Relaxed point defects in Ca8O9 (Immm)

Each is one defect in a periodic cell, named by the atoms that it adds and removes. Nearby atoms may have rearranged, and its site needn't be the most stable one. Unless it was free, the lattice is the bulk crystal's, which may come from another functional.

Ca in place of one O atom (Ca33O35, charge +2), relaxed in r2SCAN+rVV10:
68
Lattice="6.9795 7.0063 0 -6.9795 7.0063 0 6.9795 0 9.4612" pbc="T T T"
O -0.015 3.545 0.031
O 3.488 3.563 0.038
Ca -1.847 5.051 0.013
Ca 1.897 5.214 0.019
Ca 5.222 5.262 0.016
O 0.63 7.01 0.014
O 3.547 7.006 0.005
Ca 5.223 8.749 0.016
Ca 1.899 8.799 0.019
Ca -1.844 8.962 0.013
O 3.49 10.448 0.04
O -0.012 10.47 0.03
Ca 1.728 2.143 0.182
Ca 1.733 11.869 0.184
O 5.264 5.289 2.348
Ca -3.49 7.005 2.307
Ca -0.035 7.006 2.251
Ca 6.99 7.007 2.27
O 5.264 8.725 2.349
O 1.719 1.742 2.361
Ca -0.024 3.558 2.434
O -1.779 5.238 2.356
O 1.741 5.278 2.383
Ca 3.492 7.007 2.383
O 1.739 8.735 2.383
O -1.78 8.775 2.356
Ca -0.023 10.455 2.434
O 1.719 12.269 2.363
Ca 3.505 3.571 2.491
Ca 3.504 10.442 2.492
O -0.018 3.529 4.732
O 2.734 3.498 4.734
Ca 5.419 5.35 4.683
Ca -1.702 5.351 4.662
Ca 8.627 5.386 4.719
O -3.504 7.006 4.709
O -0.063 7.007 4.734
O 6.995 7.006 4.742
Ca 8.622 8.625 4.719
Ca -1.707 8.666 4.661
Ca 5.415 8.664 4.685
O -0.018 10.482 4.732
O 2.735 10.505 4.736
O 4.185 3.563 4.751
Ca 1.628 5.394 4.753
O 3.526 7.006 4.766
Ca 1.624 8.617 4.753
O 4.187 10.461 4.75
Ca 3.475 3.477 7.01
Ca -0.531 7.01 6.981
Ca 4.007 7.003 6.983
Ca 3.476 10.535 7.01
O 5.13 1.746 7.089
Ca 6.981 3.534 7.06
O 1.725 5.157 7.139
O 5.317 5.225 7.078
O 8.719 5.277 7.105
Ca 10.345 7.007 7.098
O 8.717 8.736 7.105
O 5.313 8.785 7.079
O 1.721 8.854 7.14
Ca 6.98 10.479 7.06
O 5.133 12.269 7.09
Ca 7.071 7.006 7.208
Ca 1.719 7.005 8.184
O 3.442 7.003 9.412
O 6.153 7.004 9.431
O 13.888 7.007 9.38

Ca in place of one O atom (Ca33O35, charge +4), loosely relaxed in r2SCAN+rVV10:
68
Lattice="6.9795 7.0063 0 -6.9795 7.0063 0 6.9795 0 9.4612" pbc="T T T"
O -3.486 3.54 0.005
Ca -1.803 1.96 0.062
Ca 1.86 5.127 0.062
Ca 5.122 5.126 0.053
O 3.492 7.004 0.131
Ca 1.815 8.968 0.065
Ca -3.49 7.049 2.112
Ca 0.034 7.041 2.231
Ca 6.952 7.036 2.226
Ca 0.095 3.427 2.322
Ca 3.495 7.073 2.349
Ca -0.084 10.438 2.318
O 1.791 1.725 2.379
O 1.702 5.247 2.39
O 5.281 5.247 2.385
O -1.787 8.736 2.382
O 1.737 8.824 2.372
O 5.25 8.824 2.37
Ca 3.497 10.577 2.443
Ca 3.495 3.486 2.483
O -1.818 5.365 2.474
O 1.809 12.363 2.462
Ca -1.02 5.121 4.569
Ca 8.02 5.123 4.572
O 2.762 3.469 4.725
O 4.222 3.496 4.728
Ca 1.838 5.471 4.732
Ca 5.16 5.479 4.732
O 0.085 7.03 4.704
O 6.906 7.027 4.706
O 3.493 7.069 4.737
Ca -1.498 8.698 4.721
Ca 1.689 8.666 4.723
Ca 5.294 8.661 4.721
Ca 8.481 8.687 4.722
O -0.062 10.329 4.719
O 7.047 10.317 4.718
O 2.769 10.658 4.738
O 4.231 10.657 4.75
Ca 3.504 12.692 5.292
O 8.906 5.472 6.794
O 5.069 12.474 6.798
Ca 3.491 3.531 6.983
O 5.2 1.778 7.078
Ca 6.915 3.46 7.091
O 1.711 5.265 7.071
O 5.278 5.265 7.075
Ca 3.495 7.023 7.134
O 1.751 8.812 7.09
O 5.236 8.807 7.092
O 8.761 8.783 7.083
Ca 3.495 10.383 7.066
Ca 7.05 10.467 7.089
Ca -0.004 7.028 7.163
Ca 6.988 7.03 7.169
Ca 10.47 7.254 7.51
Ca 8.827 1.882 9.435
O 7.008 3.538 9.444
Ca 1.838 5.16 9.435
Ca 5.144 5.16 9.439
O 0.679 7.034 9.444
O 3.493 7.02 9.4
O 7.766 7.022 9.395
O 13.179 7.015 9.393
Ca 5.14 8.887 9.438
O 3.492 10.52 9.424
O 6.957 10.542 9.442
O 6.307 7.027 9.452

Ca in place of one O atom (Ca33O35, charge +3, atomic moments summing to 0.3 μB), loosely relaxed in r2SCAN+rVV10:
68
Lattice="6.9795 7.0063 0 -6.9795 7.0063 0 6.9795 0 9.4612" pbc="T T T"
Ca 1.846 1.858 0
Ca -1.836 8.862 0.002
Ca -1.792 1.997 0.062
O 3.493 7.045 0.097
Ca 1.801 9.006 0.063
Ca -3.488 7.031 2.214
Ca 0.052 7.04 2.207
Ca 6.936 7.037 2.206
Ca 0.096 3.461 2.315
Ca 3.492 7.07 2.325
Ca -0.088 10.471 2.314
O 1.76 1.734 2.351
O -1.749 5.285 2.367
O 1.734 5.263 2.364
O 5.252 5.263 2.364
O -1.752 8.74 2.354
O 1.736 8.824 2.371
O 5.251 8.822 2.37
Ca 3.495 10.561 2.444
O 1.754 12.289 2.367
Ca 3.493 3.489 2.462
Ca -1.108 5.175 4.512
Ca 8.101 5.174 4.515
O 2.762 3.497 4.71
O 4.221 3.507 4.71
Ca 1.808 5.473 4.716
Ca 5.186 5.473 4.717
O 0.075 7.03 4.7
O 6.915 7.031 4.701
O 3.495 7.071 4.731
Ca -1.547 8.679 4.713
Ca 1.669 8.665 4.707
Ca 5.317 8.663 4.706
Ca 8.532 8.675 4.711
O -0.054 10.391 4.703
O 7.041 10.387 4.702
O 2.765 10.636 4.761
O 4.229 10.639 4.761
Ca 3.496 12.565 5.629
Ca 3.493 3.572 6.968
O 8.791 5.362 6.957
O 5.178 12.366 6.957
O 5.234 1.823 7.102
Ca 6.946 3.504 7.074
O 1.738 5.28 7.063
O 5.249 5.277 7.064
Ca 3.495 6.986 7.139
O 1.752 8.767 7.086
O 5.235 8.767 7.088
O 8.732 8.828 7.104
Ca 3.494 10.246 7.104
Ca 7.023 10.509 7.072
Ca 0.002 7.035 7.171
Ca 6.982 7.036 7.171
Ca 10.472 7.402 7.484
O 7.019 3.533 9.435
Ca 1.84 5.162 9.439
Ca 5.143 5.162 9.44
O 0.664 7.016 9.43
O 3.493 7.015 9.434
O 6.324 7.007 9.43
O 13.163 7.045 9.407
O 7.783 7.052 9.407
O 3.493 10.497 9.425
O 6.946 10.539 9.434
O 3.494 3.545 9.451
Ca 8.843 5.133 9.453
Ca 5.119 12.139 9.453

O in place of one Ca atom (Ca31O37, charge -2), loosely relaxed in r2SCAN+rVV10:
68
Lattice="6.9795 7.0063 0 -6.9795 7.0063 0 6.9795 0 9.4612" pbc="T T T"
Ca 1.849 5.1 0.006
Ca 5.168 5.161 0.036
O -0.748 6.981 0.039
O 0.713 6.992 0.028
Ca -1.904 8.867 0.019
Ca 1.852 8.872 0.009
Ca 1.816 12.105 0.046
Ca 1.732 1.814 0.086
Ca 5.148 8.845 0.071
Ca -3.489 6.856 2.316
Ca -0.004 7.017 2.269
Ca 3.562 7.004 2.321
O 0.769 1.441 2.368
O 2.24 1.784 2.357
Ca -0.108 3.545 2.388
O 5.102 5.144 2.359
O -1.754 5.244 2.375
O 1.707 5.23 2.367
O -1.716 8.749 2.37
O 1.686 8.729 2.375
O 4.974 8.872 2.355
Ca 0 10.568 2.38
O 1.886 12.095 2.358
Ca 3.552 3.573 2.479
Ca 3.434 10.468 2.505
Ca 8.539 8.549 4.629
Ca 5.392 8.577 4.61
O 2.733 3.423 4.731
O 6.962 3.503 4.715
Ca 1.637 5.345 4.718
Ca -1.668 5.353 4.744
Ca 5.369 5.41 4.68
Ca 8.559 5.392 4.666
O -0.019 6.99 4.708
O 3.479 6.985 4.717
Ca -1.684 8.625 4.701
Ca 1.633 8.618 4.723
O 6.955 10.514 4.721
O 3.468 13.965 4.72
O 4.191 3.535 4.753
O 2.749 10.513 4.78
O 4.209 10.452 4.781
O 6.957 6.967 5.016
Ca 3.467 3.472 6.986
Ca 3.474 10.474 7.016
O 5.205 1.741 7.055
Ca 6.957 3.502 7.054
O 1.752 5.202 7.051
O 5.203 5.229 7.107
O 8.724 5.221 7.115
Ca -0.028 6.989 7.146
Ca 3.466 6.994 7.124
Ca 10.437 6.99 7.12
O 5.212 8.741 7.119
O 8.707 8.741 7.102
O 1.72 8.759 7.088
Ca 6.961 10.472 7.053
O 5.213 12.236 7.082
Ca 6.958 6.99 7.241
O 0.736 6.925 9.245
O 13.256 7.024 9.32
Ca 5.094 5.094 9.438
O 3.469 10.494 9.449
O 10.457 10.479 9.411
O 6.956 3.523 9.453
O 3.497 6.95 9.452
O 10.446 6.987 9.454
O 6.965 10.482 9.454

O in place of one Ca atom (Ca31O37, charge -4), loosely relaxed in r2SCAN+rVV10:
68
Lattice="6.9795 7.0063 0 -6.9795 7.0063 0 6.9795 0 9.4612" pbc="T T T"
Ca 1.904 4.463 0.036
Ca -1.754 5.217 0.012
O 0.787 6.646 0.016
O 6.602 7.01 0.02
O 3.63 7.097 0.007
O -5.899 7.347 0.001
Ca 1.735 8.766 0.008
Ca -2.268 8.966 0.007
O 0.029 10.592 0.003
O 2.752 2.558 1.063
Ca -4.028 7.516 1.958
Ca -0.058 6.937 2.218
Ca 0.14 3.353 2.323
O -1.593 5.134 2.333
Ca 6.855 6.934 2.285
Ca 3.407 6.984 2.286
O 1.674 8.699 2.288
O 5.119 8.707 2.339
Ca -0.035 10.468 2.345
Ca 3.563 10.58 2.341
O 1.634 12.271 2.304
O 1.791 5.209 2.431
O 5.19 5.253 2.373
O -1.731 8.783 2.42
Ca 3.563 3.611 2.663
O 1.176 1.482 2.914
O 2.739 10.52 4.484
Ca 8.608 5.418 4.647
O 0.002 7.008 4.63
Ca 1.609 8.613 4.589
O 4.2 10.513 4.625
O 6.935 3.499 4.68
Ca -1.651 5.407 4.652
O 3.465 6.96 4.69
Ca -1.7 8.55 4.725
Ca 5.38 8.628 4.669
O 2.731 3.437 4.844
Ca 1.573 5.334 4.758
Ca 5.294 5.363 4.781
O 10.423 7 4.802
O 6.932 10.536 4.806
O 4.195 3.459 4.903
O 6.887 6.907 4.903
Ca 8.559 8.559 4.972
O 1.734 8.75 6.805
Ca 3.356 10.383 6.761
Ca 6.974 3.455 7.048
O 8.686 5.168 6.981
O 5.174 8.703 7.005
O 5.454 12.5 6.955
O 5.247 1.741 7.097
Ca 3.465 3.484 7.108
O 5.219 5.234 7.097
O 1.75 5.265 7.093
Ca 3.433 7.033 7.136
Ca 6.818 10.548 7.129
Ca 10.486 6.844 7.198
Ca 0.114 7.119 7.231
O 8.658 8.705 7.224
Ca 6.948 6.914 7.255
O 3.899 10.917 8.707
Ca 5.192 1.845 9.449
O 6.773 3.532 9.392
Ca 1.814 5.208 9.437
O 3.629 6.774 9.375
Ca 5.259 12.302 9.418
O 6.403 7.282 9.459
O 10.434 10.489 9.459

O in place of one Ca atom (Ca31O37, charge -1, atomic moments summing to 0.9 μB), loosely relaxed in r2SCAN+rVV10:
68
Lattice="6.9795 7.0063 0 -6.9795 7.0063 0 6.9795 0 9.4612" pbc="T T T"
Ca 1.76 1.828 0.032
Ca 1.845 5.101 0.005
O -0.75 6.981 0.038
O 0.71 6.989 0.027
Ca -1.889 8.87 0.013
Ca 1.846 8.864 0.006
Ca 5.134 8.866 0.038
Ca -1.836 12.141 0.018
Ca 1.834 12.09 0.022
O 5.104 5.139 2.341
Ca -3.463 6.872 2.315
Ca 0.004 7.016 2.267
Ca 3.544 7.004 2.322
O 4.996 8.893 2.342
O 1.89 12.108 2.337
O 0.778 1.388 2.372
O 2.179 1.808 2.355
Ca -0.122 3.539 2.386
O -1.748 5.245 2.373
O 1.715 5.223 2.366
O -1.738 8.741 2.369
O 1.702 8.734 2.372
Ca -0.008 10.559 2.38
Ca 3.552 3.576 2.477
Ca 3.432 10.473 2.496
Ca 5.385 8.581 4.634
O 2.737 3.422 4.733
Ca 1.645 5.347 4.706
Ca -1.672 5.357 4.735
Ca 5.367 5.408 4.679
Ca 8.563 5.396 4.664
O -0.019 6.987 4.719
O 3.489 6.989 4.714
Ca -1.678 8.63 4.698
Ca 1.635 8.614 4.715
Ca 8.542 8.557 4.678
O -0.014 10.506 4.711
O 6.957 10.509 4.716
O 3.461 13.979 4.713
O 4.194 3.54 4.757
O 2.745 10.518 4.778
O 4.204 10.456 4.772
O 6.956 6.969 5.017
Ca 3.469 3.481 6.985
Ca 6.963 3.498 7.047
Ca 3.472 10.48 7.009
O 5.225 1.713 7.079
O 1.732 5.23 7.064
O 5.207 5.221 7.106
O 8.722 5.216 7.111
Ca -0.029 6.991 7.11
Ca 3.485 6.987 7.12
Ca 10.427 6.983 7.122
O 1.715 8.73 7.1
O 5.205 8.748 7.111
O 8.715 8.745 7.101
Ca 6.96 10.467 7.056
O 5.235 12.262 7.095
Ca 6.957 6.988 7.243
O 0.694 6.919 9.296
Ca 5.099 5.097 9.437
O 13.274 7.014 9.448
O 3.464 10.486 9.447
O 10.457 10.478 9.41
O 6.962 3.506 9.455
O 3.471 6.968 9.455
O 10.465 6.988 9.458
O 6.966 10.49 9.457

O in place of one Ca atom (Ca31O37, charge -3, atomic moments summing to 0.9 μB), loosely relaxed in r2SCAN+rVV10:
68
Lattice="6.9795 7.0063 0 -6.9795 7.0063 0 6.9795 0 9.4612" pbc="T T T"
Ca 1.792 4.629 0.024
Ca -1.822 5.186 0
O 0.811 6.736 0.003
Ca 1.77 8.817 0.004
O 2.576 2.466 0.956
Ca -3.782 7.277 2.132
Ca -0.034 6.945 2.218
Ca 6.961 7.013 2.241
Ca 0.084 3.368 2.334
Ca 3.436 6.979 2.272
O 1.696 8.725 2.302
O 5.19 8.717 2.35
Ca -0.046 10.494 2.34
O 1.679 12.286 2.325
O -1.676 5.205 2.351
O 1.766 5.207 2.401
O 5.205 5.263 2.364
O -1.769 8.764 2.383
Ca 3.532 10.564 2.371
Ca 3.521 3.564 2.568
O 1.449 1.575 2.783
Ca 1.616 8.627 4.611
O 2.748 10.529 4.558
Ca -1.661 5.396 4.677
Ca 1.592 5.359 4.738
Ca 5.315 5.374 4.742
Ca 8.603 5.405 4.684
O -0.007 7.002 4.654
O 3.472 6.976 4.683
O 10.437 7.003 4.748
Ca -1.682 8.571 4.714
Ca 5.334 8.608 4.705
O -0.034 10.512 4.678
O 4.206 10.499 4.675
O 2.752 3.481 4.808
O 4.214 3.474 4.822
O 6.923 6.959 4.834
O 6.949 10.519 4.767
Ca 8.564 8.606 4.918
O 1.742 8.755 6.823
Ca 3.407 10.439 6.884
O 8.699 5.184 7.038
O 5.179 8.716 7.05
O 5.329 12.381 7.011
O 5.24 1.729 7.087
Ca 6.991 3.435 7.051
Ca 3.484 3.511 7.065
O 5.222 5.244 7.07
O 1.718 5.271 7.088
Ca 3.409 7.044 7.146
Ca 6.879 10.526 7.108
Ca 6.946 6.938 7.243
Ca 10.468 6.922 7.164
Ca 0.092 7.1 7.217
O 8.685 8.726 7.19
O 3.775 10.765 9.023
Ca 5.206 1.828 9.448
O 6.745 3.577 9.403
Ca 1.792 5.235 9.439
O 3.609 6.77 9.4
O 13.523 6.931 9.448
O 10.583 7.084 9.448
O 10.433 10.486 9.449
Ca 5.207 12.247 9.415
O 6.372 7.192 9.459
O 0.992 7.371 9.457
Ca 4.787 8.84 9.458
O 7.009 10.566 9.455

O in place of one Ca atom (Ca31O37, charge +1, atomic moments summing to 0.9 μB), loosely relaxed in r2SCAN+rVV10:
68
Lattice="6.9795 7.0063 0 -6.9795 7.0063 0 6.9795 0 9.4612" pbc="T T T"
Ca -1.786 1.839 0.015
O -0.226 3.647 0.043
Ca 1.768 4.841 0.015
Ca 5.195 5.222 0.031
O -3.385 6.836 0.018
O -0.631 7.12 0.019
O 3.652 7.066 0.016
Ca -2.016 8.855 0.017
Ca 1.807 8.861 0.025
O 3.456 10.494 0.011
O 0.026 10.55 0.014
O -3.326 10.657 0.007
Ca 1.808 12.174 0.001
Ca -1.863 5.15 0.05
Ca -0.016 6.944 2.248
Ca 3.48 6.966 2.312
Ca 3.44 3.441 2.413
Ca -0.006 3.457 2.406
O 1.751 5.192 2.381
O -1.771 5.257 2.394
O 5.293 5.331 2.368
Ca -3.534 7.021 2.351
Ca 7.009 7.044 2.389
O -1.785 8.738 2.375
O 1.714 8.732 2.352
O 5.256 8.717 2.377
Ca -0.053 10.514 2.379
O 1.719 12.294 2.357
Ca 3.485 10.5 2.458
O 1.735 1.727 2.565
Ca 1.589 8.581 4.592
O 4.199 3.512 4.706
Ca 1.621 5.335 4.717
Ca -1.659 5.369 4.707
Ca 5.329 5.384 4.712
O -0.022 6.984 4.72
Ca -1.693 8.603 4.718
O -0.014 10.458 4.745
O 4.179 10.521 4.74
O 2.761 3.45 4.78
Ca 8.61 5.33 4.753
O 3.445 6.997 4.755
O 6.963 6.981 4.792
O 10.44 6.97 4.775
Ca 5.307 8.625 4.762
Ca 8.591 8.591 4.841
O 2.732 10.413 4.827
O 6.953 10.491 4.769
Ca 3.468 3.466 7.047
O 5.243 1.711 7.097
Ca 6.841 3.559 7.078
O 5.209 5.243 7.089
O 8.708 5.166 7.113
O 1.707 5.291 7.116
Ca -0.093 6.924 7.065
Ca 3.552 6.916 7.141
O 1.765 8.599 7.062
O 5.18 8.736 7.112
O 8.703 8.726 7.147
Ca 6.96 10.481 7.109
Ca 3.561 10.553 7.072
O 5.258 12.287 7.109
Ca 6.976 6.972 7.234
Ca 10.439 6.966 7.185
O 1.209 8.868 8.351
O 1.182 7.578 9.34
O 13.824 6.996 9.438
O 7.778 6.845 9.46
